Relaxed structures: Pt(001) on LaAlO3(10−10) (rhombohedral perovskite structure)

The metal film is strained to fit the substrate, and the learned potential PET-MAD placed it. DFT then relaxed the substrate's upper half and the film's two nearest planes, with the rest of the film rigid.

The strained film alone (40 Pt atoms), relaxed in r2SCAN+rVV10:
40
Lattice="-2.028 4.9542 0 -12.1024 -4.9542 0 0 0 28.8535" pbc="T T F"
Pt -5.264 2.698 16.847
Pt -4.236 0.227 16.851
Pt -1.723 1.24 16.857
Pt -2.738 3.717 16.855
Pt -11.095 -4.038 17.191
Pt -8.543 -2.961 17.191
Pt -5.964 -1.946 17.19
Pt -12.103 -1.557 17.197
Pt -9.541 -0.477 17.191
Pt -6.965 0.537 17.185
Pt -2.479 -0.502 18.916
Pt -3.495 1.971 18.922
Pt -10.279 -2.26 19.218
Pt -7.791 -1.237 19.212
Pt -11.286 0.221 19.206
Pt -8.805 1.241 19.209
Pt -12.775 -3.287 19.301
Pt -13.785 -0.809 19.303
Pt -5.293 -0.229 19.308
Pt -6.301 2.251 19.302
Pt -10.945 -3.987 21.331
Pt -8.525 -2.996 21.331
Pt -6.104 -2.005 21.331
Pt -11.959 -1.51 21.331
Pt -3.684 -1.015 21.331
Pt -9.539 -0.519 21.331
Pt -1.263 -0.024 21.331
Pt -7.118 0.472 21.331
Pt -4.698 1.462 21.331
Pt -2.277 2.453 21.331
Pt -12.662 -3.244 23.294
Pt -10.242 -2.253 23.294
Pt -7.822 -1.262 23.294
Pt -13.677 -0.767 23.294
Pt -5.401 -0.271 23.294
Pt -11.256 0.224 23.294
Pt -2.981 0.719 23.294
Pt -8.835 1.215 23.294
Pt -6.415 2.206 23.294
Pt -3.995 3.196 23.294

The substrate's slab alone (12 Al, 12 La and 36 O atoms), relaxed in r2SCAN+rVV10:
60
Lattice="-2.028 4.9542 0 -12.1024 -4.9542 0 0 0 28.8535" pbc="T T F"
O -9.143 -3.412 5.501
O -4.887 3.45 5.5
La -1.154 -0.43 6.414
La -9.204 1.975 6.414
O -8.427 -0.256 6.62
O -2.165 1.704 6.619
Al -4.099 -1.662 6.667
Al -12.167 0.79 6.667
O -12.676 -0.862 6.94
O -5.618 -0.837 6.94
O -11.534 -3.302 7.311
O -6.52 1.701 7.312
Al -7.066 -0.016 7.87
Al -1.026 2.49 7.869
La -10.05 -1.262 8.011
La -4.028 1.285 8.011
O -3.108 -1.03 8.05
O -11.018 1.033 8.05
O -7.554 -1.738 8.636
O -2.582 3.373 8.636
O -8.498 0.82 8.993
O -1.46 0.888 8.992
O -12.173 -1.861 9.473
O -5.961 0.223 9.473
La -11.146 -4.558 9.594
Al -2.006 -0.817 9.596
Al -10.082 1.654 9.596
La -7.12 2.866 9.595
O -9.612 -2.408 10.194
O -4.518 2.408 10.194
O -3.478 -0.042 10.493
O -10.588 0.069 10.494
Al -11.103 -1.662 11.062
La -8.02 -0.386 11.054
Al -5.059 0.831 11.062
La -1.965 2.083 11.053
O -7.15 -2.687 11.174
O -2.959 4.333 11.173
O -11.653 -3.367 11.652
O -6.646 1.661 11.652
O -12.552 -0.893 12.02
O -5.552 -0.734 12.02
O -9.999 -1.465 12.611
O -4.133 1.465 12.611
La -3.062 -1.208 12.652
La -11.11 1.191 12.652
Al -6.045 -2.458 12.781
Al -14.113 -0.01 12.78
O -8.625 0.779 13.333
O -1.579 0.828 13.333
O -7.489 -1.632 13.72
O -2.461 3.343 13.719
O -10.955 -4.175 14.036
Al -9.012 -0.812 13.984
Al -2.971 1.691 13.984
O -6.715 2.725 14.036
La -11.957 -2.044 14.245
La -5.935 0.505 14.245
O -10.257 -0.946 15.145
O -3.952 0.912 15.144

The strained film alone (40 Pt atoms), relaxed in r2SCAN+rVV10:
40
Lattice="-2.028 4.9542 0 -12.1024 -4.9542 0 0 0 28.8535" pbc="T T F"
Pt -12.311 -2.607 17.096
Pt -9.89 -1.616 17.096
Pt -7.47 -0.625 17.096
Pt -13.325 -0.13 17.096
Pt -5.049 0.365 17.096
Pt -10.904 0.861 17.096
Pt -2.629 1.356 17.096
Pt -8.484 1.852 17.096
Pt -6.063 2.842 17.096
Pt -3.643 3.833 17.096
Pt -10.596 -3.351 19.154
Pt -8.175 -2.36 19.154
Pt -5.755 -1.369 19.154
Pt -11.61 -0.874 19.154
Pt -3.334 -0.378 19.154
Pt -9.19 0.117 19.154
Pt -0.914 0.613 19.154
Pt -6.769 1.108 19.154
Pt -4.348 2.099 19.154
Pt -1.928 3.09 19.154
Pt -12.316 -2.609 21.243
Pt -9.896 -1.618 21.243
Pt -7.475 -0.627 21.243
Pt -13.33 -0.132 21.243
Pt -5.055 0.364 21.243
Pt -10.91 0.859 21.243
Pt -2.634 1.355 21.243
Pt -8.489 1.85 21.243
Pt -6.069 2.841 21.243
Pt -3.648 3.832 21.243
Pt -10.599 -3.352 23.206
Pt -8.179 -2.361 23.206
Pt -5.758 -1.37 23.206
Pt -11.613 -0.875 23.206
Pt -3.338 -0.379 23.206
Pt -9.193 0.116 23.206
Pt -0.917 0.611 23.206
Pt -6.772 1.107 23.206
Pt -4.352 2.098 23.206
Pt -1.931 3.089 23.206
